Relaxed structures: Pm-3m BaNbO3(100) on Fm-3m HgPo(100)

5 cells of BaNbO3(100) on 4 of HgPo(100), with [02-1] along [011]; the film is strained by −3.7% and −3.7% in the plane and +2.6% along its normal. The learned potential PET-MAD placed the film on the substrate, for up to three pairs of terminations. DFT then relaxed up to 6 Å on each side of the interface, with the rest of the substrate held and the rest of the film rigid, and the same atoms of each slab alone.

The interface (15 Ba, 16 Hg, 15 Nb, 45 O and 16 Po atoms), relaxed in r2SCAN+rVV10:
107
Lattice="8.7996 0 0 0 8.7996 0 0 0 38.4" pbc="T T F"
Po 4.393 4.396 6.942
Po 8.793 4.396 6.942
Po 4.393 8.796 6.942
Po 8.793 8.796 6.942
Hg 2.195 2.192 6.994
Hg 6.595 2.192 6.994
Hg 2.195 6.592 6.994
Hg 6.595 6.592 6.994
Hg 0.018 0.001 10.116
Hg 4.418 0.001 10.116
Hg 0.018 4.401 10.116
Hg 4.418 4.401 10.116
Po 2.216 2.201 10.174
Po 6.616 2.201 10.174
Po 2.216 6.601 10.174
Po 6.616 6.601 10.174
Hg 2.29 2.164 13.084
Hg 6.724 2.162 13.085
Hg 2.266 6.542 13.087
Hg 6.704 6.589 13.087
Po 4.946 4.365 13.804
Po 0.561 4.347 13.924
Po 3.998 8.743 13.889
Po 8.434 8.772 13.914
Hg 3.407 0.228 16.637
Hg 7.686 0.259 16.635
Hg 5.388 4.737 16.56
Hg 1.064 4.51 16.721
Po 7.614 6.236 17.726
Po 5.652 1.911 17.807
Po 1.25 1.772 17.931
Po 3.186 6.214 17.938
Ba 4.06 0.275 20.587
Ba 0.55 7.278 20.65
Ba 5.801 5.525 20.713
Ba 7.617 2.003 20.796
Ba 2.308 3.801 20.753
O 4.884 2.937 21.14
O 8.492 4.631 21.121
O 6.686 8.175 21.115
O 1.485 1.005 21.189
O 3.171 6.509 21.204
Nb 4.937 2.895 23.047
Nb 8.47 4.653 23.038
Nb 6.701 8.17 23.026
O 8.459 0.251 23.147
Nb 1.438 1.112 23.076
O 5.826 1.138 23.115
O 0.555 2.882 23.114
O 6.707 3.77 23.114
O 1.426 5.532 23.147
Nb 3.186 6.429 23.088
O 7.586 6.41 23.111
O 3.186 2.012 23.169
O 4.059 4.661 23.164
O 4.955 7.293 23.182
O 2.306 8.168 23.292
Ba 4.078 0.256 25.194
O 1.412 1.149 25.229
Ba 7.583 2.01 25.183
O 4.955 2.894 25.207
Ba 2.305 3.771 25.19
O 8.464 4.645 25.197
Ba 5.833 5.532 25.185
O 3.193 6.395 25.238
Ba 0.534 7.288 25.192
O 6.711 8.174 25.206
O 8.465 0.253 27.302
Nb 1.427 1.131 27.291
O 5.825 1.131 27.3
O 3.185 2.013 27.302
O 0.546 2.891 27.3
Nb 4.947 2.891 27.291
O 6.705 3.773 27.302
O 4.066 4.651 27.3
Nb 8.466 4.651 27.291
O 1.425 5.533 27.302
Nb 3.187 6.411 27.291
O 7.585 6.411 27.3
O 4.945 7.293 27.302
O 2.306 8.171 27.3
Nb 6.707 8.171 27.291
Ba 4.064 0.252 29.413
O 1.424 1.13 29.405
Ba 7.583 2.012 29.413
O 4.944 2.89 29.405
Ba 2.304 3.772 29.413
O 8.463 4.65 29.405
Ba 5.824 5.531 29.413
O 3.184 6.41 29.405
Ba 0.544 7.291 29.413
O 6.703 8.17 29.405
Nb 1.423 1.134 31.392
Nb 4.943 2.894 31.392
Nb 8.463 4.654 31.392
Nb 3.183 6.414 31.392
Nb 6.703 8.174 31.392
O 8.463 0.254 31.481
O 5.825 1.134 31.477
O 3.183 2.014 31.481
O 0.545 2.894 31.477
O 6.703 3.773 31.481
O 4.065 4.654 31.477
O 1.423 5.533 31.481
O 7.585 6.414 31.477
O 4.943 7.293 31.481
O 2.305 8.174 31.477

The strained slab of Pm-3m BaNbO3(100) alone (15 Ba, 15 Nb and 45 O atoms), relaxed in r2SCAN+rVV10:
75
Lattice="8.7996 0 0 0 8.7996 0 0 0 24" pbc="T T F"
Ba 4.074 0.248 6.766
O 1.433 1.126 6.835
Ba 7.594 2.008 6.766
O 4.953 2.886 6.835
Ba 2.314 3.768 6.766
O 8.473 4.646 6.835
Ba 5.834 5.527 6.766
O 3.193 6.406 6.835
Ba 0.554 7.288 6.766
O 6.713 8.166 6.835
Nb 1.434 1.127 8.848
Nb 4.953 2.887 8.848
Nb 8.473 4.647 8.848
Nb 3.193 6.407 8.848
Nb 6.713 8.166 8.848
O 8.473 0.247 8.854
O 5.833 1.127 8.854
O 3.193 2.007 8.854
O 0.553 2.887 8.854
O 6.713 3.767 8.854
O 4.073 4.647 8.854
O 1.433 5.527 8.854
O 7.593 6.407 8.854
O 4.953 7.287 8.854
O 2.313 8.166 8.854
O 1.434 1.127 10.947
O 4.953 2.887 10.947
O 8.473 4.646 10.947
O 3.194 6.406 10.947
O 6.713 8.166 10.947
Ba 4.073 0.247 10.979
Ba 7.593 2.007 10.979
Ba 2.313 3.767 10.979
Ba 5.833 5.527 10.979
Ba 0.553 7.287 10.979
O 8.472 0.248 13.049
Nb 1.434 1.127 13.038
O 5.832 1.126 13.047
O 3.192 2.008 13.049
O 0.553 2.886 13.047
Nb 4.954 2.887 13.038
O 6.712 3.768 13.049
O 4.072 4.646 13.047
Nb 8.473 4.646 13.038
O 1.432 5.528 13.049
Nb 3.194 6.406 13.038
O 7.592 6.406 13.047
O 4.952 7.288 13.049
O 2.313 8.166 13.047
Nb 6.713 8.166 13.038
Ba 4.071 0.247 15.16
O 1.431 1.125 15.152
Ba 7.59 2.007 15.16
O 4.95 2.885 15.152
Ba 2.311 3.767 15.16
O 8.47 4.645 15.152
Ba 5.83 5.527 15.16
O 3.191 6.405 15.152
Ba 0.551 7.286 15.16
O 6.71 8.165 15.152
Nb 1.43 1.129 17.139
Nb 4.95 2.889 17.139
Nb 8.47 4.649 17.139
Nb 3.19 6.409 17.139
Nb 6.71 8.169 17.139
O 8.47 0.249 17.228
O 5.832 1.129 17.224
O 3.19 2.009 17.228
O 0.552 2.889 17.224
O 6.71 3.769 17.228
O 4.072 4.649 17.224
O 1.43 5.529 17.228
O 7.592 6.409 17.224
O 4.95 7.289 17.228
O 2.312 8.169 17.224

The interface (15 Ba, 16 Hg, 15 Nb, 45 O and 16 Po atoms), relaxed in r2SCAN+rVV10:
107
Lattice="8.7996 0 0 0 8.7996 0 0 0 38.4" pbc="T T F"
Hg 2.195 2.192 7.438
Hg 6.595 2.192 7.438
Po 4.393 4.396 7.386
Po 8.793 4.396 7.386
Hg 2.195 6.592 7.438
Hg 6.595 6.592 7.438
Po 4.393 8.796 7.386
Po 8.793 8.796 7.386
Hg 0.018 0.001 10.56
Hg 4.418 0.001 10.56
Po 2.216 2.201 10.618
Po 6.616 2.201 10.618
Hg 0.018 4.401 10.56
Hg 4.418 4.401 10.56
Po 2.216 6.601 10.618
Po 6.616 6.601 10.618
Hg 2.25 2.132 13.585
Hg 6.62 2.164 13.59
Hg 2.297 6.625 13.595
Hg 6.488 6.668 13.592
Po 0.025 0.317 13.912
Po 4.416 4 13.946
Po 8.778 4.809 14.028
Po 4.371 8.362 14.665
Hg 8.758 8.633 16.789
Hg 8.677 4.097 16.87
Hg 4.3 4.174 16.859
Po 6.957 1.78 17.715
Po 2.264 2.477 17.72
Po 1.533 6.561 17.75
Po 6.326 5.856 17.751
Hg 4.277 8.466 17.787
Nb 7.753 1.548 20.517
Nb 2.484 3.287 20.524
O 4.256 4.183 20.54
Nb 6.012 5.08 20.513
Nb 0.747 6.822 20.519
O 8.652 8.585 20.534
O 0.707 2.419 20.632
O 6.89 3.33 20.647
O 1.621 5.039 20.639
O 6 0.649 20.722
O 3.388 1.531 20.726
O 7.8 5.949 20.666
O 5.122 6.833 20.741
Nb 4.251 8.585 20.691
O 2.505 7.716 20.752
Ba 1.583 0.67 22.636
Ba 5.14 2.453 22.634
Ba 8.651 4.185 22.608
Ba 3.367 5.915 22.636
Ba 6.92 7.696 22.636
O 7.773 1.536 22.689
O 2.499 3.303 22.687
O 6.005 5.061 22.699
O 0.733 6.833 22.698
O 4.256 8.585 22.733
Nb 7.767 1.544 24.748
Nb 2.491 3.298 24.748
Nb 0.738 6.822 24.75
O 6.011 0.668 24.787
O 3.369 1.543 24.786
O 0.73 2.424 24.776
O 6.893 3.306 24.778
O 4.252 4.183 24.781
O 1.611 5.06 24.777
Nb 6.013 5.068 24.75
O 7.775 5.942 24.779
O 5.136 6.824 24.788
O 2.493 7.7 24.787
Nb 4.253 8.584 24.778
O 8.652 8.583 24.781
Ba 1.612 0.663 26.837
Ba 5.132 2.423 26.837
Ba 8.652 4.183 26.837
Ba 3.372 5.943 26.837
Ba 6.892 7.703 26.837
O 7.772 1.544 26.859
O 2.492 3.304 26.859
O 6.012 5.064 26.859
O 0.732 6.824 26.859
O 4.252 8.584 26.859
O 6.012 0.665 28.97
O 3.372 1.544 28.969
Nb 7.773 1.544 28.96
O 0.732 2.425 28.97
Nb 2.493 3.304 28.96
O 6.892 3.304 28.969
O 4.252 4.185 28.97
O 1.612 5.064 28.969
Nb 6.013 5.064 28.96
O 7.772 5.945 28.97
Nb 0.733 6.824 28.96
O 5.132 6.824 28.969
O 2.492 7.705 28.97
Nb 4.253 8.584 28.96
O 8.652 8.584 28.969
Ba 1.617 0.667 31.028
O 7.77 1.542 31.034
Ba 5.136 2.427 31.028
O 2.49 3.301 31.034
Ba 8.656 4.187 31.028
O 6.01 5.061 31.034
Ba 3.377 5.947 31.028
O 0.73 6.821 31.034
Ba 6.896 7.707 31.028
O 4.25 8.581 31.034

The strained slab of Pm-3m BaNbO3(100) alone (15 Ba, 15 Nb and 45 O atoms), relaxed in r2SCAN+rVV10:
75
Lattice="8.7996 0 0 0 8.7996 0 0 0 24" pbc="T T F"
O 6.005 0.664 6.791
O 3.366 1.545 6.791
O 0.725 2.424 6.791
O 6.886 3.305 6.791
O 4.245 4.184 6.791
O 1.606 5.064 6.791
O 7.764 5.944 6.791
O 5.125 6.825 6.791
O 2.485 7.704 6.791
O 8.646 8.584 6.791
Nb 7.764 1.544 6.883
Nb 2.485 3.304 6.883
Nb 6.004 5.064 6.883
Nb 0.725 6.824 6.883
Nb 4.245 8.584 6.883
Ba 1.605 0.663 8.851
O 7.764 1.544 8.861
Ba 5.125 2.423 8.851
O 2.485 3.304 8.861
Ba 8.644 4.183 8.851
O 6.005 5.063 8.861
Ba 3.365 5.943 8.851
O 0.725 6.823 8.861
Ba 6.884 7.703 8.851
O 4.245 8.583 8.861
O 6.005 0.663 10.958
O 3.365 1.543 10.958
Nb 7.765 1.543 10.963
O 0.725 2.423 10.958
Nb 2.485 3.303 10.963
O 6.885 3.303 10.958
O 4.245 4.183 10.958
O 1.605 5.063 10.958
Nb 6.005 5.063 10.963
O 7.765 5.943 10.958
Nb 0.725 6.823 10.963
O 5.125 6.823 10.958
O 2.485 7.703 10.958
Nb 4.245 8.583 10.963
O 8.645 8.583 10.958
Ba 1.605 0.662 13.032
Ba 5.125 2.422 13.032
Ba 8.645 4.182 13.032
Ba 3.365 5.942 13.032
Ba 6.885 7.702 13.032
O 7.765 1.543 13.054
O 2.485 3.303 13.054
O 6.005 5.063 13.054
O 0.725 6.823 13.054
O 4.245 8.583 13.054
O 6.005 0.664 15.165
O 3.365 1.543 15.164
Nb 7.766 1.544 15.155
O 0.725 2.424 15.165
Nb 2.486 3.304 15.155
O 6.885 3.303 15.164
O 4.245 4.184 15.165
O 1.605 5.063 15.164
Nb 6.006 5.064 15.155
O 7.765 5.944 15.165
Nb 0.726 6.823 15.155
O 5.125 6.823 15.164
O 2.485 7.704 15.165
Nb 4.246 8.583 15.155
O 8.645 8.583 15.164
Ba 1.61 0.666 17.223
O 7.763 1.541 17.229
Ba 5.129 2.426 17.223
O 2.483 3.301 17.229
Ba 8.649 4.186 17.223
O 6.003 5.061 17.229
Ba 3.37 5.946 17.223
O 0.723 6.821 17.229
Ba 6.889 7.706 17.223
O 4.243 8.581 17.229
